Relaxed structures from a DFT study of PF3 adsorbed on Ru(0001) precovered with 5.7 CO per nm²

They can include metastable forms and reference structures, such as a clean host or a free molecule. Learned potentials proposed many of the starting structures, and made any amorphous part.

A slab (C9F3O9PRu100), relaxed in rev-vdW-DF2 with the first 50 atoms held:
122
Lattice="13.5531 0 0 -6.7765 11.7373 0 0 0 22.5" pbc="T T F"
Ru 0 1.565 6
Ru 2.711 1.565 6
Ru 5.421 1.565 6
Ru 8.132 1.565 6
Ru 10.842 1.565 6
Ru -1.355 3.912 6
Ru 1.355 3.912 6
Ru 4.066 3.912 6
Ru 6.777 3.912 6
Ru 9.487 3.912 6
Ru -2.711 6.26 6
Ru 0 6.26 6
Ru 2.711 6.26 6
Ru 5.421 6.26 6
Ru 8.132 6.26 6
Ru -4.066 8.607 6
Ru -1.355 8.607 6
Ru 1.355 8.607 6
Ru 4.066 8.607 6
Ru 6.776 8.607 6
Ru -5.421 10.955 6
Ru -2.711 10.955 6
Ru 0 10.955 6
Ru 2.711 10.955 6
Ru 5.421 10.955 6
Ru 1.355 0.782 8.138
Ru 4.066 0.782 8.138
Ru 6.777 0.782 8.138
Ru 9.487 0.782 8.138
Ru 12.198 0.782 8.138
Ru 0 3.13 8.138
Ru 2.711 3.13 8.138
Ru 5.421 3.13 8.138
Ru 8.132 3.13 8.138
Ru 10.843 3.13 8.138
Ru -1.355 5.477 8.138
Ru 1.355 5.477 8.138
Ru 4.066 5.477 8.138
Ru 6.777 5.477 8.138
Ru 9.487 5.477 8.138
Ru -2.711 7.825 8.138
Ru 0 7.825 8.138
Ru 2.711 7.825 8.138
Ru 5.421 7.825 8.138
Ru 8.132 7.825 8.138
Ru -4.066 10.172 8.138
Ru -1.355 10.172 8.138
Ru 1.355 10.172 8.138
Ru 4.066 10.172 8.138
Ru 6.777 10.172 8.138
Ru 2.705 1.549 10.288
Ru 0.015 1.56 10.262
Ru 5.427 1.57 10.266
Ru 8.142 1.556 10.266
Ru 10.838 1.571 10.261
Ru -1.368 3.904 10.266
Ru 1.372 3.916 10.262
Ru 4.074 3.899 10.278
Ru 6.773 3.919 10.256
Ru 9.5 3.905 10.267
Ru 0.006 6.237 10.261
Ru 8.118 6.25 10.261
Ru -2.689 6.264 10.272
Ru 2.707 6.274 10.267
Ru 5.433 6.252 10.266
Ru -4.058 8.585 10.264
Ru -1.369 8.613 10.264
Ru 1.377 8.608 10.265
Ru 4.064 8.588 10.258
Ru 6.79 8.622 10.272
Ru 0.002 10.933 10.272
Ru 5.439 10.938 10.259
Ru -5.432 10.962 10.274
Ru -2.689 10.958 10.257
Ru 2.709 10.967 10.27
Ru 1.389 0.783 12.334
Ru 4.065 0.791 12.325
Ru 9.503 0.775 12.329
Ru 2.738 3.102 12.328
Ru 5.418 3.105 12.325
Ru 10.868 3.121 12.332
Ru -1.341 5.473 12.319
Ru 1.367 5.487 12.317
Ru 6.798 5.457 12.329
Ru -2.695 7.831 12.321
Ru 2.707 7.799 12.328
Ru 8.147 7.821 12.313
Ru -1.356 10.156 12.321
Ru 1.353 10.157 12.32
Ru 6.796 10.154 12.335
Ru 6.78 0.741 12.447
Ru 12.213 0.771 12.427
Ru 0.033 3.149 12.45
Ru 8.149 3.123 12.428
Ru 4.069 5.439 12.45
Ru 9.52 5.497 12.449
Ru 5.466 7.809 12.438
Ru -4.058 10.17 12.441
Ru 4.04 10.158 12.425
Ru 0.013 7.816 12.451
C 6.694 0.407 14.311
C 12.359 0.662 14.316
C 8.19 3.13 14.325
C 0.213 3.461 14.311
C 3.898 5.21 14.322
C 9.78 5.804 14.302
C -0.003 7.825 14.345
C 5.737 7.775 14.315
C 3.547 10.022 14.255
P -4.052 10.171 14.647
O 0.317 3.642 15.45
O 9.936 5.978 15.437
F -4.814 9.032 15.432
O 3.272 9.947 15.378
F -2.684 10.083 15.433
F -4.662 11.402 15.431
O 6.659 0.213 15.451
O 12.449 0.592 15.467
O 8.222 3.129 15.48
O 3.8 5.073 15.467
O 5.889 7.746 15.461
O -0.009 7.832 15.501
